Relaxed structures: Fm-3m TiN(100) on C2/c Y2GeO5(10-1)

10 cells of TiN(100) on 1 of Y2GeO5(10-1), with [01-3] along [010]; the film is strained by +1.7% and −3.8% in the plane and +0.6% along its normal. The learned potential PET-MAD placed the film on the substrate, for up to three pairs of terminations. DFT then relaxed up to 6 Å on each side of the interface, with the rest of the substrate held and the rest of the film rigid, and the same atoms of each slab alone.

The interface (16 Ge, 60 N, 80 O, 60 Ti and 32 Y atoms), relaxed in r2SCAN+rVV10:
248
Lattice="6.8037 0 0 0 12.8791 0 0 0 46.08" pbc="T T F"
O 0.496 9.282 6.75
O 2.932 2.846 6.777
O 1.792 0.033 6.922
O 1.625 6.472 6.926
Y 1.597 4.401 7.518
Y 1.815 10.84 7.513
Ge 0.846 7.834 7.646
Ge 2.561 1.393 7.658
O 6.31 4.007 7.809
O 3.904 10.444 7.81
O 3.957 0.903 8.635
Y 5.953 1.99 8.617
O 6.247 7.343 8.614
Y 4.247 8.424 8.619
O 1.402 2.131 8.832
O 1.993 8.574 8.831
O 3.882 6.21 9.216
O 6.325 12.652 9.214
Y 5.905 5.278 9.58
Y 4.305 11.715 9.584
O 1.364 4.984 9.709
O 2.041 11.423 9.708
O 6.061 3.072 10.451
Ge 2.774 5.736 10.478
O 4.143 9.51 10.452
Ge 0.631 12.177 10.475
Y 1.656 2.794 10.985
Y 1.745 9.236 10.985
O 3.406 4.281 11.205
O 6.797 10.722 11.199
O 1.04 0.608 11.518
O 2.367 7.05 11.517
O 5.775 5.589 11.875
O 4.434 12.028 11.876
O 3.413 1.901 12.221
O 6.792 8.34 12.221
Y 5.154 3.386 12.43
Y 5.051 9.826 12.43
O 0.671 3.065 12.915
O 2.731 9.505 12.915
Ge 4.049 0.446 12.963
Ge 6.157 6.886 12.963
Y 0.891 0.911 13.734
Y 2.511 7.351 13.734
O 5.436 1.171 13.795
O 4.769 7.611 13.795
O 0.49 6.391 14.196
O 2.912 12.831 14.196
O 2.912 5.19 14.304
O 0.49 11.629 14.304
O 5.436 3.97 14.705
O 4.769 10.41 14.705
Y 0.891 4.23 14.766
Y 2.511 10.67 14.766
Ge 4.049 4.696 15.537
Ge 6.157 11.135 15.537
O 0.671 2.077 15.585
O 2.731 8.516 15.585
Y 5.154 1.756 16.07
Y 5.051 8.195 16.07
O 3.413 3.241 16.279
O 6.792 9.681 16.279
O 4.457 6.013 16.588
O 5.749 12.452 16.588
O 1.055 4.54 17.014
O 2.347 10.98 17.014
O 3.39 0.872 17.323
O 0.011 7.312 17.323
Y 1.649 2.358 17.532
Y 1.752 8.797 17.532
O 6.133 2.037 18.017
O 4.072 8.476 18.017
Ge 0.647 5.857 18.065
Ge 2.755 12.297 18.065
Y 4.293 6.323 18.836
Y 5.913 12.762 18.836
O 1.368 0.143 18.897
O 2.034 6.583 18.897
O 6.314 5.363 19.298
O 3.892 11.803 19.298
O 3.892 4.162 19.406
O 6.314 10.601 19.406
O 1.368 2.942 19.807
O 2.034 9.382 19.807
Y 5.913 3.202 19.868
Y 4.293 9.641 19.868
Ge 2.755 3.667 20.639
Ge 0.647 10.107 20.639
O 6.133 1.048 20.687
O 4.072 7.488 20.687
Y 1.649 0.727 21.172
Y 1.752 7.167 21.172
O 3.378 2.209 21.383
O 6.795 8.651 21.362
O 2.358 4.99 21.678
O 1.022 11.411 21.724
O 5.743 3.498 22.068
O 4.39 9.926 22.114
O 3.363 12.697 22.441
O 0.026 6.275 22.453
Y 5.139 1.287 22.585
Y 5.032 7.752 22.629
Ge 6.13 4.81 23.121
O 0.754 1.044 23.173
O 2.654 7.515 23.16
Ge 4.012 11.238 23.169
O 4.703 5.571 23.835
O 5.45 12.006 23.868
Y 2.41 5.329 23.953
Y 0.903 11.759 24.024
O 0.44 4.289 24.356
O 2.942 10.804 24.489
O 5.41 1.942 24.705
O 2.861 3.271 24.746
O 0.519 9.629 24.693
O 4.745 8.355 24.855
Y 0.857 2.143 25.019
Y 2.462 8.509 25.073
Ge 4.24 2.815 25.704
O 2.836 6.446 25.776
Ge 6.077 9.075 25.799
O 0.426 0.129 25.851
Y 4.957 6.204 26.09
Y 5.117 12.632 26.085
O 6.782 7.551 26.392
O 5.152 4.063 26.483
O 3.676 1.427 26.593
O 5.421 10.488 26.578
N 0.609 4.884 28.541
N 4.692 6.193 28.465
N 4.72 12.583 28.505
N 6.072 2.276 28.579
N 3.305 3.582 28.606
Ti 5.369 4.191 28.625
N 1.985 7.479 28.623
N 3.324 10.02 28.608
N 0.632 11.308 28.639
N 1.954 1.005 28.666
Ti 3.925 1.617 28.674
Ti 2.601 5.519 28.713
Ti 0.027 6.88 28.672
N 6.052 8.754 28.71
Ti 5.401 10.642 28.682
Ti 0.033 0.378 28.758
Ti 1.301 2.964 28.791
Ti 3.949 8.111 28.797
Ti 1.315 9.408 28.824
Ti 2.618 11.926 28.797
N 4.002 1.649 30.74
Ti 6.016 2.293 30.749
N 1.288 2.948 30.746
N 5.374 4.225 30.709
N 2.645 5.512 30.715
Ti 4.725 6.156 30.715
N 6.74 6.811 30.724
Ti 4.716 12.607 30.742
N 6.748 0.377 30.751
Ti 1.987 1.015 30.798
Ti 3.369 3.592 30.759
Ti 0.566 4.876 30.752
Ti 1.954 7.437 30.794
N 4 8.084 30.756
Ti 6.037 8.733 30.801
N 1.305 9.387 30.776
Ti 3.381 10.042 30.811
N 5.374 10.669 30.756
Ti 0.56 11.302 30.809
N 2.644 11.952 30.762
Ti 6.745 0.368 32.842
Ti 4 1.645 32.834
Ti 1.299 2.952 32.839
Ti 5.36 4.23 32.824
Ti 2.647 5.513 32.822
Ti 6.747 6.801 32.833
Ti 4.003 8.078 32.845
Ti 2.649 11.955 32.843
N 1.97 1.012 32.91
N 6.047 2.3 32.888
N 3.338 3.584 32.892
N 0.601 4.871 32.887
N 4.697 6.157 32.878
N 1.969 7.445 32.906
N 6.048 8.733 32.912
Ti 1.293 9.382 32.859
N 3.34 10.022 32.911
Ti 5.372 10.674 32.855
N 0.607 11.313 32.913
N 4.698 12.604 32.891
N 6.735 0.363 34.983
Ti 1.97 1.009 35.013
N 4.013 1.651 34.983
Ti 6.052 2.297 35.013
N 1.292 2.939 34.983
Ti 3.331 3.585 35.013
N 5.374 4.227 34.983
Ti 0.609 4.872 35.013
N 2.652 5.515 34.983
Ti 4.691 6.16 35.013
N 6.735 6.803 34.983
Ti 1.97 7.448 35.013
N 4.013 8.091 34.983
Ti 6.052 8.736 35.013
N 1.292 9.379 34.983
Ti 3.331 10.024 35.013
N 5.374 10.667 34.983
Ti 0.609 11.312 35.013
N 2.652 11.955 34.983
Ti 4.691 12.6 35.013
Ti 6.734 0.364 37.1
N 1.973 1.007 37.121
Ti 4.012 1.652 37.1
N 6.055 2.295 37.121
Ti 1.291 2.94 37.1
N 3.334 3.583 37.121
Ti 5.373 4.228 37.1
N 0.612 4.871 37.121
Ti 2.652 5.516 37.1
N 4.695 6.159 37.121
Ti 6.734 6.803 37.1
N 1.973 7.447 37.121
Ti 4.012 8.091 37.1
N 6.055 8.735 37.121
Ti 1.291 9.379 37.1
N 3.334 10.023 37.121
Ti 5.373 10.667 37.1
N 0.612 11.311 37.121
Ti 2.652 11.955 37.1
N 4.695 12.599 37.121
Ti 1.973 1.008 39.112
Ti 6.055 2.296 39.112
Ti 3.334 3.584 39.112
Ti 0.612 4.872 39.112
Ti 4.695 6.16 39.112
Ti 1.973 7.448 39.112
Ti 6.055 8.735 39.112
Ti 3.334 10.023 39.112
Ti 0.612 11.311 39.112
Ti 4.695 12.599 39.112
N 6.737 0.365 39.307
N 4.016 1.653 39.307
N 1.294 2.941 39.307
N 5.377 4.229 39.307
N 2.655 5.517 39.307
N 6.737 6.804 39.307
N 4.016 8.092 39.307
N 1.294 9.38 39.307
N 5.377 10.668 39.307
N 2.655 11.956 39.307

The strained slab of Fm-3m TiN(100) alone (60 N and 60 Ti atoms), relaxed in r2SCAN+rVV10:
120
Lattice="6.8037 0 0 0 12.8791 0 0 0 24" pbc="T T F"
N 1.967 0.999 6.646
N 6.049 2.287 6.646
N 3.328 3.575 6.646
N 0.606 4.863 6.646
N 4.689 6.151 6.646
N 1.967 7.439 6.646
N 6.049 8.727 6.646
N 3.328 10.015 6.646
N 0.606 11.303 6.646
N 4.689 12.591 6.646
Ti 6.729 0.355 6.831
Ti 4.008 1.643 6.83
Ti 1.287 2.931 6.83
Ti 5.369 4.219 6.83
Ti 2.647 5.507 6.83
Ti 6.73 6.795 6.83
Ti 4.008 8.083 6.83
Ti 1.287 9.371 6.83
Ti 5.369 10.659 6.83
Ti 2.648 11.947 6.831
N 6.73 0.356 8.809
Ti 1.967 1 8.848
N 4.008 1.643 8.808
Ti 6.05 2.287 8.848
N 1.287 2.931 8.808
Ti 3.329 3.575 8.848
N 5.369 4.219 8.808
Ti 0.607 4.863 8.848
N 2.648 5.507 8.809
Ti 4.689 6.151 8.848
N 6.73 6.795 8.808
Ti 1.968 7.439 8.848
N 4.009 8.083 8.808
Ti 6.05 8.727 8.848
N 1.287 9.371 8.808
Ti 3.328 10.015 8.848
N 5.369 10.659 8.808
Ti 0.606 11.303 8.848
N 2.648 11.947 8.808
Ti 4.689 12.591 8.848
Ti 6.73 0.355 10.899
Ti 4.009 1.643 10.899
Ti 1.288 2.931 10.899
Ti 5.37 4.219 10.899
Ti 2.648 5.507 10.899
Ti 6.731 6.795 10.899
Ti 4.009 8.083 10.899
Ti 1.288 9.371 10.899
Ti 5.37 10.659 10.899
Ti 2.648 11.947 10.899
N 1.968 0.999 10.969
N 6.05 2.287 10.969
N 3.329 3.575 10.969
N 0.607 4.863 10.969
N 4.689 6.151 10.969
N 1.968 7.439 10.969
N 6.05 8.727 10.969
N 3.329 10.015 10.969
N 0.607 11.303 10.969
N 4.689 12.591 10.969
N 6.732 0.355 13.049
N 4.01 1.643 13.049
N 1.289 2.931 13.049
N 5.371 4.219 13.049
N 2.649 5.507 13.049
N 6.732 6.795 13.049
N 4.01 8.082 13.049
N 1.289 9.37 13.049
N 5.371 10.658 13.049
N 2.649 11.946 13.049
Ti 1.967 1 13.079
Ti 6.049 2.288 13.079
Ti 3.327 3.576 13.079
Ti 0.606 4.864 13.079
Ti 4.688 6.152 13.079
Ti 1.967 7.44 13.079
Ti 6.049 8.728 13.079
Ti 3.327 10.016 13.079
Ti 0.606 11.304 13.079
Ti 4.688 12.592 13.079
Ti 6.731 0.355 15.166
N 1.97 0.999 15.188
Ti 4.009 1.643 15.166
N 6.052 2.287 15.188
Ti 1.288 2.931 15.166
N 3.331 3.575 15.188
Ti 5.37 4.219 15.166
N 0.609 4.862 15.188
Ti 2.648 5.507 15.166
N 4.692 6.15 15.188
Ti 6.731 6.795 15.166
N 1.97 7.438 15.188
Ti 4.009 8.083 15.166
N 6.052 8.726 15.188
Ti 1.288 9.371 15.166
N 3.331 10.014 15.188
Ti 5.37 10.659 15.166
N 0.609 11.302 15.188
Ti 2.648 11.947 15.166
N 4.692 12.59 15.188
Ti 1.97 0.999 17.178
Ti 6.052 2.287 17.178
Ti 3.331 3.575 17.178
Ti 0.609 4.863 17.178
Ti 4.691 6.151 17.178
Ti 1.97 7.439 17.178
Ti 6.052 8.727 17.178
Ti 3.331 10.015 17.178
Ti 0.609 11.303 17.178
Ti 4.691 12.591 17.178
N 6.734 0.357 17.374
N 4.013 1.644 17.374
N 1.291 2.932 17.374
N 5.373 4.22 17.374
N 2.652 5.508 17.374
N 6.734 6.796 17.374
N 4.013 8.084 17.374
N 1.291 9.372 17.374
N 5.373 10.66 17.374
N 2.652 11.948 17.374
